Relaxed surfaces of Li2SbCs (P-3m1)

Miller indices refer to the conventional cell with roughly a = 4.9 Å, c = 11.8 Å. A slab's termination, or an adsorbate's site, needn't be the most stable one. Unless it was free, the lattice is the bulk crystal's, which may come from another functional.

A (03-34) slab (20 Cs, 40 Li and 20 Sb atoms), relaxed in r2SCAN+rVV10 with the first 32 atoms held:
80
Lattice="4.8944 0 0 0 39.1383 0 0 0 30.8683" pbc="T T F"
Li 0 1.733 13.231
Sb 2.447 30.977 13.284
Li 2.447 17.647 13.42
Cs 2.447 10.932 13.513
Cs 0 33.715 13.535
Li 0 27 13.628
Li 2.447 3.775 13.817
Sb 0 13.67 13.764
Li 2.447 28.437 14.504
Sb 0 18.543 14.557
Li 0 5.213 14.694
Cs 2.447 21.281 14.809
Cs 0 37.636 14.786
Li 2.447 14.565 14.901
Sb 2.447 1.236 15.038
Li 0 30.48 15.09
Sb 2.447 6.109 15.831
Li 0 16.003 15.778
Li 2.447 31.917 15.967
Cs 0 8.847 16.082
Cs 2.447 25.202 16.059
Li 0 2.131 16.175
Sb 0 27.94 16.311
Li 2.447 18.046 16.364
Li 2.447 3.569 17.051
Sb 0 32.813 17.104
Li 0 19.483 17.24
Cs 0 12.768 17.333
Li 2.447 28.836 17.448
Cs 2.447 35.551 17.356
Li 0 5.612 17.637
Sb 2.447 15.506 17.585
Li 0 1.18 7.668
Cs 0 4.992 8.06
Sb 2.447 2.281 8.288
Li 2.447 27.676 9.13
Cs 2.447 31.548 9.169
Sb 0 28.937 9.57
Li 2.447 0.145 9.812
Li 0 2.001 10.201
Cs 2.447 35.844 10.193
Li 0 15.325 10.307
Cs 0 19.153 10.506
Sb 2.447 16.513 10.832
Li 2.447 3.416 10.866
Li 0 26.778 11.024
Sb 0 38.398 11.201
Li 2.447 28.733 11.509
Cs 0 23.369 11.604
Sb 0 4.259 12.019
Cs 2.447 6.971 12.121
Li 0 30.192 12.1
Li 2.447 14.318 12.268
Sb 2.447 25.984 12.404
Li 2.447 0.112 12.493
Li 0 16.313 12.748
Li 0 30.17 18.12
Li 2.447 7.233 18.376
Sb 2.447 20.499 18.465
Li 2.447 32.165 18.6
Cs 2.447 0.374 18.747
Sb 0 3.085 18.849
Li 0 16.291 18.769
Cs 0 23.114 19.264
Li 2.447 17.75 19.359
Sb 0 8.085 19.667
Li 0 19.705 19.845
Li 2.447 3.929 20.003
Sb 2.447 29.97 20.036
Cs 0 27.33 20.363
Li 0 31.158 20.561
Li 0 5.344 20.667
Cs 2.447 10.639 20.675
Li 2.447 7.199 21.057
Sb 0 17.546 21.298
Cs 2.447 14.935 21.7
Li 2.447 18.807 21.738
Sb 2.447 5.064 22.58
Cs 0 2.353 22.809
Li 0 6.164 23.2

A (03-34) slab (28 Cs, 56 Li and 28 Sb atoms), relaxed in r2SCAN+rVV10 with the first 32 atoms held:
112
Lattice="4.8944 0 0 0 39.1383 0 0 0 35.962" pbc="T T F"
Sb 2.447 6.109 15.831
Li 0 16.003 15.778
Li 2.447 31.917 15.967
Cs 0 8.847 16.082
Cs 2.447 25.202 16.059
Li 0 2.131 16.175
Sb 0 27.94 16.311
Li 2.447 18.046 16.364
Li 2.447 3.569 17.051
Sb 0 32.813 17.104
Li 0 19.483 17.24
Cs 0 12.768 17.333
Li 2.447 28.836 17.448
Cs 2.447 35.551 17.356
Li 0 5.612 17.637
Sb 2.447 15.506 17.585
Li 0 30.274 18.325
Sb 2.447 20.379 18.377
Li 2.447 7.049 18.514
Cs 2.447 0.334 18.606
Cs 0 23.117 18.629
Li 0 16.402 18.722
Sb 0 3.072 18.858
Li 2.447 32.316 18.911
Li 2.447 17.84 19.598
Sb 0 7.945 19.651
Li 0 33.754 19.787
Cs 2.447 10.683 19.903
Cs 0 27.038 19.88
Li 2.447 3.968 19.995
Sb 2.447 29.776 20.131
Li 0 19.882 20.184
Li 0 0.91 7.792
Cs 0 4.737 8.079
Sb 2.447 2.035 8.375
Cs 2.447 31.407 9.059
Li 2.447 27.499 9.279
Sb 0 28.828 9.582
Li 2.447 39.073 9.941
Li 0 1.796 10.3
Cs 2.447 35.652 10.267
Cs 0 19.081 10.404
Li 0 15.183 10.481
Sb 2.447 16.478 10.834
Li 2.447 3.25 10.916
Li 0 26.8 11.181
Sb 0 38.189 11.335
Cs 0 23.412 11.36
Li 2.447 28.733 11.547
Sb 0 4.128 12.048
Cs 2.447 6.85 12.12
Li 0 30.196 12.072
Li 2.447 14.462 12.451
Sb 2.447 25.932 12.458
Cs 2.447 11.089 12.586
Li 2.447 39.071 12.603
Li 0 16.346 12.796
Sb 2.447 31.028 13.237
Li 0 1.613 13.328
Li 2.447 17.771 13.378
Cs 0 33.794 13.46
Sb 0 13.57 13.727
Li 2.447 3.693 13.83
Li 0 26.819 13.79
Sb 0 18.587 14.54
Li 2.447 28.508 14.553
Li 0 5.206 14.687
Cs 2.447 21.349 14.718
Li 0 30.517 15.031
Cs 0 37.532 14.962
Sb 2.447 1.167 15.084
Li 2.447 14.387 15.07
Li 0 5.368 20.931
Li 2.447 21.498 20.892
Sb 2.447 34.718 20.878
Cs 0 37.492 21
Cs 2.447 14.536 21.244
Li 0 30.679 21.275
Li 2.447 7.377 21.409
Sb 0 17.298 21.422
Li 2.447 32.192 22.132
Li 0 9.067 22.172
Sb 0 22.315 22.235
Cs 0 2.091 22.502
Li 2.447 18.114 22.584
Li 0 34.272 22.634
Sb 2.447 4.857 22.725
Li 0 19.539 23.166
Cs 2.447 24.796 23.376
Li 2.447 35.952 23.359
Sb 2.447 9.953 23.504
Li 2.447 21.423 23.511
Cs 2.447 29.035 23.842
Li 0 5.689 23.89
Sb 0 31.757 23.914
Li 2.447 7.152 24.415
Cs 0 12.473 24.602
Sb 0 36.834 24.627
Li 0 9.085 24.781
Li 2.447 32.635 25.046
Sb 2.447 19.407 25.128
Li 0 20.702 25.481
Cs 0 16.804 25.558
Cs 2.447 0.233 25.695
Li 0 34.089 25.662
Li 2.447 35.95 26.021
Sb 0 7.057 26.38
Li 2.447 8.386 26.683
Cs 2.447 4.478 26.903
Sb 2.447 33.85 27.587
Cs 0 31.148 27.883
Li 0 34.975 28.17
